Relaxed structures: Fm-3m CoSi2(110) on C2/c BiVO4(010)

4 cells of CoSi2(110) on 3 of BiVO4(010), with [1-10] along [102]; the film is strained by +2.2% and −3.6% in the plane and +0.5% along its normal. The learned potential PET-MAD placed the film on the substrate, for up to three pairs of terminations. DFT then relaxed up to 6 Å on each side of the interface, with the rest of the substrate held and the rest of the film rigid, and the same atoms of each slab alone.

The interface (24 Bi, 28 Co, 96 O, 56 Si and 24 V atoms), relaxed in r2SCAN+rVV10:
228
Lattice="5.112 5.1177 0 -10.2192 5.1177 0 0 0 50.4" pbc="T T F"
O -4.593 3.979 7.572
O 0.517 3.979 7.572
O -8.202 6.263 7.567
O -3.092 6.263 7.567
O 2.019 6.263 7.567
O -4.592 9.097 7.572
Bi -1.269 2.562 8.543
V -8.943 5.119 8.509
V -3.833 5.119 8.509
V 1.277 5.119 8.509
Bi -6.378 7.68 8.543
Bi -1.268 7.68 8.543
O -0.035 0.831 9.415
O -7.614 4.291 9.395
O -2.504 4.291 9.395
O 2.606 4.291 9.395
O -5.144 5.949 9.415
O -0.033 5.949 9.415
O -5.131 3.322 10.347
O -0.02 3.321 10.347
O -5.129 8.439 10.347
O -2.525 1.801 10.354
O -7.634 6.919 10.354
O -2.524 6.919 10.354
V -3.831 2.558 11.25
V 1.279 2.558 11.25
V -3.83 7.675 11.25
Bi -6.384 5.117 11.252
Bi -1.274 5.117 11.252
Bi 3.837 5.117 11.252
O 0.594 1.327 12.195
O -3.151 3.794 12.19
O 1.96 3.794 12.19
O -4.515 6.445 12.195
O 0.595 6.445 12.195
O -3.149 8.912 12.19
O -1.99 1.288 13.298
O -5.674 3.829 13.298
O -0.564 3.829 13.298
O -7.099 6.406 13.298
O -1.988 6.406 13.298
O -5.672 8.947 13.298
V -1.277 2.559 14.219
Bi -8.942 5.118 14.214
Bi -3.831 5.118 14.214
Bi 1.279 5.118 14.214
V -6.386 7.677 14.219
V -1.275 7.677 14.219
O 0 1.835 15.135
O -2.554 3.282 15.135
O 2.557 3.282 15.135
O -5.109 6.953 15.135
O 0.002 6.953 15.135
O -2.552 8.4 15.135
O -5.109 4.394 16.174
O 0.001 4.394 16.174
O -7.663 5.841 16.174
O -2.553 5.841 16.174
O 2.557 5.841 16.174
O -5.108 9.512 16.174
Bi -3.832 2.559 17.095
Bi 1.278 2.559 17.095
V -6.386 5.118 17.09
V -1.276 5.118 17.09
V 3.834 5.118 17.09
Bi -3.83 7.677 17.095
O -0.564 1.271 18.012
O -7.1 3.847 18.012
O -1.989 3.847 18.012
O 3.121 3.847 18.012
O -5.673 6.388 18.012
O -0.563 6.388 18.012
O -4.544 3.847 19.08
O 0.566 3.847 19.08
O -8.228 6.388 19.08
O -3.118 6.388 19.08
O 1.992 6.388 19.08
O -4.543 8.965 19.08
Bi -1.277 2.559 19.997
V -8.942 5.118 20.001
V -3.831 5.118 20.001
V 1.279 5.118 20.001
Bi -6.386 7.677 19.997
Bi -1.275 7.677 19.997
O 0.001 0.724 20.918
O -7.665 4.394 20.918
O -2.554 4.394 20.918
O 2.556 4.394 20.918
O -5.108 5.841 20.918
O 0.002 5.841 20.918
O -2.555 1.835 21.956
O -5.109 3.282 21.956
O 0.001 3.282 21.956
O -7.664 6.953 21.956
O -2.553 6.953 21.956
O -5.107 8.4 21.956
V -3.832 2.559 22.872
V 1.278 2.559 22.872
Bi -6.386 5.118 22.877
Bi -1.276 5.118 22.877
Bi 3.834 5.118 22.877
V -3.83 7.676 22.872
O 0.565 1.288 23.794
O -3.119 3.83 23.794
O 1.992 3.83 23.794
O -4.543 6.406 23.794
O 0.567 6.406 23.794
O -3.117 8.947 23.794
O -2.059 1.394 24.837
O -0.606 3.858 24.788
O -5.643 9.028 24.834
O -5.657 3.913 24.856
O -7.152 6.445 24.916
O -2.055 6.457 24.968
V -1.216 2.58 25.747
Bi -8.903 5.206 25.729
V -6.248 7.686 25.749
Bi -3.747 5.178 25.785
Bi 1.321 5.17 25.781
V -1.14 7.705 25.785
O 0.146 1.809 26.427
O -4.907 6.992 26.515
O 0.214 7.025 26.518
O -2.26 3.35 26.941
O 2.949 3.318 26.901
O -2.068 8.476 27.051
O 0.03 4.367 27.565
O 2.594 5.723 27.557
O -7.669 5.752 27.901
O -2.442 5.778 27.92
O -5.152 9.78 28.216
O -5.03 4.535 28.275
V -1.433 4.439 28.375
V 3.441 4.495 28.421
V -6.702 4.443 28.492
Bi 1.016 1.856 29.025
Bi 0.956 6.972 29.233
Bi -4.042 6.694 29.327
O 2.912 3.066 29.413
O -2.289 3.302 29.653
O -2.363 8.414 29.716
O -0.409 5.081 29.899
O 2.97 5.585 30.066
O -6.252 5.615 30.4
Si -2.975 3.608 31.191
Co 3.339 3.775 31.167
Si -2.036 7.739 31.242
Si -1.346 1.069 31.42
Co 0.834 1.334 31.483
Si -0.749 5.656 31.465
Si -7.139 6.625 31.53
Si -4.639 9.391 31.489
Co -4.944 2.656 31.585
Si -5.128 4.906 31.589
Co -3.05 5.801 31.578
Si 1.17 3.477 31.708
Co -2.446 2.163 33.001
Co -3.482 8.286 33.054
Si -6.336 3.579 33.349
Si -2.062 4.433 33.307
Co 0.213 4.57 33.312
Si 2.509 4.904 33.252
Si -8.438 5.476 33.345
Si -5.878 8.08 33.255
Si -0.141 2.293 33.372
Co -6.194 5.837 33.424
Si -3.987 6.165 33.522
Si 0.531 6.771 33.491
Co 3.437 3.975 35.123
Si -1.47 1.117 35.171
Co 0.803 1.321 35.203
Si -3.264 2.955 35.184
Si 1.167 3.609 35.214
Si -0.724 5.482 35.239
Si -7.153 6.821 35.242
Si -2.662 7.468 35.199
Si -4.508 9.274 35.157
Si -5.229 4.883 35.274
Co -2.969 5.189 35.254
Co -0.422 7.748 35.253
Co -2.343 2.002 37.097
Si -0.079 2.293 37.098
Si -6.467 3.572 37.098
Si -2.053 4.269 37.097
Co 0.213 4.561 37.097
Si 2.477 4.852 37.098
Si -8.441 5.548 37.097
Co -6.175 5.841 37.097
Si -3.911 6.131 37.098
Si 0.503 6.827 37.097
Si -5.884 8.107 37.097
Co -3.619 8.399 37.097
Si -1.413 1.068 38.959
Co 0.849 1.361 38.996
Si -3.273 2.933 38.96
Si 1.143 3.627 38.959
Co 3.405 3.92 38.996
Si -5.244 4.906 38.959
Co -2.983 5.199 38.996
Si -0.717 5.492 38.96
Si -7.105 6.771 38.96
Si -2.688 7.465 38.959
Co -0.427 7.758 38.996
Si -4.549 9.33 38.96
Co -2.345 2.001 40.824
Co 0.211 4.56 40.824
Co -6.177 5.839 40.824
Co -3.621 8.398 40.824
Si -0.069 2.284 40.882
Si -6.457 3.563 40.882
Si -2.061 4.278 40.88
Si 2.487 4.842 40.882
Si -8.449 5.557 40.88
Si -3.901 6.122 40.882
Si 0.495 6.837 40.88
Si -5.893 8.116 40.88
Si -1.413 1.065 42.688
Si -3.275 2.931 42.69
Si 1.143 3.624 42.688
Si -5.244 4.903 42.688
Si -0.719 5.49 42.69
Si -7.106 6.769 42.69
Si -2.688 7.462 42.688
Si -4.55 9.328 42.69
Co 0.851 1.357 42.753
Co 3.407 3.916 42.753
Co -2.981 5.195 42.753
Co -0.425 7.754 42.753

The strained slab of Fm-3m CoSi2(110) alone (28 Co and 56 Si atoms), relaxed in r2SCAN+rVV10:
84
Lattice="5.112 5.1177 0 -10.2192 5.1177 0 0 0 25.6" pbc="T T F"
Co 0.936 1.261 7.091
Co 3.415 3.746 7.09
Co -2.94 4.994 7.091
Co -0.307 7.627 7.09
Si -1.365 0.931 7.18
Si -3.12 2.691 7.175
Si 1.115 3.565 7.175
Si -5.207 4.778 7.18
Si -0.639 5.325 7.18
Si -7.016 6.596 7.18
Si -2.555 7.245 7.206
Si -4.556 9.246 7.206
Si -0.003 2.15 9.009
Si -6.383 3.42 8.996
Si -2.001 4.107 9.008
Si 2.536 4.693 9.007
Si -8.381 5.41 8.994
Co -6.112 5.687 9.045
Si -3.843 5.964 8.994
Si 0.572 6.681 9.007
Si -5.84 7.954 8.996
Co -3.556 8.246 8.968
Co -2.265 1.835 9.094
Co 0.261 4.421 9.094
Si -1.333 0.9 10.932
Co 0.924 1.196 10.899
Si -3.222 2.792 10.928
Si 1.218 3.464 10.928
Co 3.48 3.759 10.899
Si -5.182 4.755 10.918
Co -2.928 5.061 10.899
Si -0.671 5.357 10.932
Si -7.041 6.62 10.918
Si -2.633 7.324 10.894
Co -0.372 7.615 10.898
Si -4.478 9.168 10.893
Co -2.28 1.85 12.796
Si -0.015 2.14 12.797
Si -6.403 3.42 12.797
Si -1.989 4.116 12.796
Co 0.277 4.409 12.796
Si 2.541 4.699 12.797
Si -8.377 5.395 12.796
Co -6.111 5.688 12.796
Si -3.847 5.979 12.797
Si 0.567 6.675 12.796
Si -5.821 7.954 12.796
Co -3.555 8.247 12.796
Si -1.349 0.916 14.659
Co 0.913 1.208 14.695
Si -3.209 2.78 14.659
Si 1.207 3.474 14.659
Co 3.469 3.767 14.695
Si -5.18 4.754 14.659
Co -2.919 5.046 14.695
Si -0.653 5.339 14.659
Si -7.041 6.619 14.659
Si -2.624 7.313 14.659
Co -0.363 7.605 14.695
Si -4.485 9.177 14.659
Co -2.281 1.848 16.523
Co 0.275 4.407 16.523
Co -6.113 5.687 16.523
Co -3.557 8.245 16.523
Si -0.005 2.131 16.582
Si -6.393 3.41 16.582
Si -1.998 4.125 16.579
Si 2.551 4.69 16.582
Si -8.385 5.405 16.579
Si -3.837 5.969 16.582
Si 0.558 6.684 16.579
Si -5.829 7.963 16.579
Si -1.349 0.912 18.387
Si -3.211 2.779 18.389
Si 1.207 3.471 18.387
Si -5.181 4.751 18.387
Si -0.655 5.338 18.389
Si -7.043 6.617 18.389
Si -2.625 7.309 18.387
Si -4.487 9.176 18.389
Co 0.914 1.204 18.453
Co 3.47 3.763 18.453
Co -2.917 5.042 18.453
Co -0.361 7.601 18.453

The interface (24 Bi, 28 Co, 96 O, 56 Si and 24 V atoms), relaxed in r2SCAN+rVV10:
228
Lattice="5.112 5.1177 0 -10.2192 5.1177 0 0 0 48" pbc="T T F"
O -2.704 1.825 6.515
O -4.987 3.328 6.544
O 0.123 3.328 6.544
O -7.813 6.943 6.515
O -2.702 6.943 6.515
O -4.986 8.445 6.544
V -3.836 2.559 7.47
V 1.275 2.559 7.47
Bi -6.378 5.098 7.501
Bi -1.267 5.098 7.501
Bi 3.843 5.098 7.501
V -3.834 7.677 7.47
O 0.452 1.229 8.356
O -3 3.873 8.367
O 2.111 3.873 8.367
O -4.657 6.346 8.356
O 0.453 6.346 8.356
O -2.998 8.99 8.367
O -2.035 1.259 9.313
O -5.629 3.86 9.313
O -0.518 3.86 9.313
O -7.144 6.377 9.313
O -2.034 6.377 9.313
O -5.627 8.977 9.313
V -1.28 2.558 10.212
Bi -8.939 5.119 10.216
Bi -3.829 5.119 10.216
Bi 1.282 5.119 10.216
V -6.389 7.675 10.212
V -1.278 7.675 10.212
O -0.042 1.871 11.152
O -2.513 3.245 11.157
O 2.597 3.245 11.157
O -5.151 6.989 11.152
O -0.04 6.989 11.152
O -2.512 8.363 11.157
O -5.109 4.394 12.244
O 0.001 4.394 12.244
O -7.663 5.841 12.244
O -2.553 5.841 12.244
O 2.557 5.841 12.244
O -5.108 9.512 12.244
Bi -3.832 2.559 13.165
Bi 1.278 2.559 13.165
V -6.386 5.118 13.16
V -1.276 5.118 13.16
V 3.834 5.118 13.16
Bi -3.83 7.677 13.165
O -0.564 1.271 14.082
O -7.1 3.847 14.082
O -1.989 3.847 14.082
O 3.121 3.847 14.082
O -5.673 6.388 14.082
O -0.563 6.388 14.082
O -4.544 3.847 15.15
O 0.566 3.847 15.15
O -8.228 6.388 15.15
O -3.118 6.388 15.15
O 1.992 6.388 15.15
O -4.543 8.965 15.15
Bi -1.277 2.559 16.067
V -8.942 5.118 16.072
V -3.831 5.118 16.072
V 1.279 5.118 16.072
Bi -6.386 7.677 16.067
Bi -1.275 7.677 16.067
O 0.001 0.724 16.988
O -7.665 4.394 16.988
O -2.554 4.394 16.988
O 2.556 4.394 16.988
O -5.108 5.841 16.988
O 0.002 5.841 16.988
O -2.555 1.835 18.026
O -5.109 3.282 18.026
O 0.001 3.282 18.026
O -7.664 6.953 18.026
O -2.553 6.953 18.026
O -5.107 8.4 18.026
V -3.832 2.559 18.942
V 1.278 2.559 18.942
Bi -6.386 5.118 18.947
Bi -1.276 5.118 18.947
Bi 3.834 5.118 18.947
V -3.83 7.676 18.942
O 0.565 1.288 19.864
O -3.119 3.83 19.864
O 1.992 3.83 19.864
O -4.543 6.406 19.864
O 0.567 6.406 19.864
O -3.117 8.947 19.864
O -1.99 1.288 20.932
O -5.674 3.829 20.932
O -0.564 3.829 20.932
O -7.099 6.406 20.932
O -1.988 6.406 20.932
O -5.672 8.947 20.932
Bi -8.942 5.118 21.849
Bi -3.831 5.118 21.849
Bi 1.279 5.118 21.849
V -1.277 2.559 21.854
V -6.386 7.677 21.854
V -1.275 7.677 21.854
O 0 1.835 22.77
O -2.554 3.282 22.77
O 2.557 3.282 22.77
O -5.109 6.953 22.77
O 0.002 6.953 22.77
O -2.552 8.4 22.77
O -5.142 9.418 23.721
O -4.989 4.384 23.754
O -7.704 5.884 23.767
O 2.586 5.894 23.764
O 0.059 4.446 23.896
O -2.447 5.877 23.931
V 3.77 4.956 24.597
V -6.382 5.061 24.613
Bi 1.342 2.52 24.671
Bi -3.831 2.591 24.661
V -1.248 5.045 24.846
Bi -3.861 7.512 24.799
O -7.046 3.755 25.428
O -2.032 3.692 25.533
O 3.089 3.691 25.5
O -5.69 6.204 25.635
O -0.443 0.871 25.74
O -0.568 6.129 26.051
O 2.021 6.192 26.57
O -8.271 6.304 26.706
O -3.21 6.294 26.834
O 0.437 3.81 26.887
O -4.252 8.732 26.895
O -4.515 3.817 26.956
V -9.594 5.276 27.038
V 0.764 5.502 27.38
Bi -1.211 2.66 27.822
V -3.903 5.014 27.868
Bi -1.996 7.8 27.888
Bi -6.881 7.624 28.054
O -0.28 0.51 28.434
O -2.216 4.524 28.583
O 0.05 6.747 28.592
O 1.658 4.857 28.908
O -5.188 6.035 28.872
O -7.863 5.145 29.284
Co 1.811 3.177 30.157
Co -4.812 4.62 30.234
Si -2.487 4.956 30.247
Si -4.449 6.986 30.21
Si 0.032 7.447 30.173
Co -0.752 0.675 30.29
Si -0.404 2.884 30.437
Si 2.171 5.481 30.367
Si -8.707 6.137 30.414
Co -2.308 7.208 30.395
Si -7.028 4.25 30.505
Si -6.192 8.717 30.503
Co -1.494 3.957 32.036
Co 1.091 6.498 31.968
Si -3.782 3.654 32.059
Si 0.801 4.238 32.112
Si -1.193 6.225 32.11
Si -1.742 1.679 32.156
Si -5.611 5.492 32.216
Si -7.586 7.485 32.197
Si -4.99 10.028 32.23
Co -7.879 5.256 32.318
Co -5.32 7.727 32.255
Si -3.093 8.117 32.309
Co -0.87 0.755 34.044
Si -0.563 3.026 34.02
Co 1.691 3.349 34.024
Co -4.631 4.53 34.042
Si -2.388 4.849 34.004
Si 1.986 5.596 34.005
Si 0.178 7.4 33.973
Si -6.878 4.246 34.087
Si -8.853 6.218 34.124
Si -4.334 6.785 34.088
Co -2.068 7.105 34.068
Si -6.269 8.733 34.093
Si -1.764 1.67 35.931
Si -3.738 3.645 35.93
Co -1.472 3.938 35.931
Si 0.792 4.229 35.931
Co -7.86 5.217 35.931
Si -5.595 5.508 35.931
Si -1.182 6.204 35.93
Co 1.084 6.497 35.931
Si -7.569 7.484 35.93
Co -5.304 7.776 35.931
Si -3.039 8.067 35.931
Si -5.013 10.043 35.93
Co -0.836 0.738 37.83
Si -0.541 3.004 37.793
Co 1.72 3.296 37.83
Si -6.929 4.283 37.793
Co -4.668 4.576 37.83
Si -2.402 4.869 37.793
Si 2.015 5.563 37.793
Si -8.79 6.148 37.793
Si -4.373 6.842 37.793
Co -2.112 7.135 37.83
Si 0.154 7.427 37.793
Si -6.234 8.707 37.793
Si -1.754 1.66 39.716
Si -3.746 3.655 39.714
Co -1.474 3.937 39.657
Si 0.802 4.219 39.716
Co -7.862 5.216 39.657
Si -5.586 5.499 39.716
Si -1.19 6.213 39.714
Co 1.082 6.495 39.657
Si -7.578 7.493 39.714
Co -5.305 7.775 39.657
Si -3.03 8.057 39.716
Si -5.022 10.052 39.714
Si -0.542 3.001 41.521
Si -6.929 4.28 41.521
Si -2.404 4.867 41.523
Si 2.014 5.559 41.521
Si -8.791 6.146 41.523
Si -4.373 6.839 41.521
Si 0.152 7.426 41.523
Si -6.235 8.705 41.523
Co -0.834 0.734 41.587
Co 1.722 3.292 41.587
Co -4.666 4.572 41.587
Co -2.11 7.131 41.587
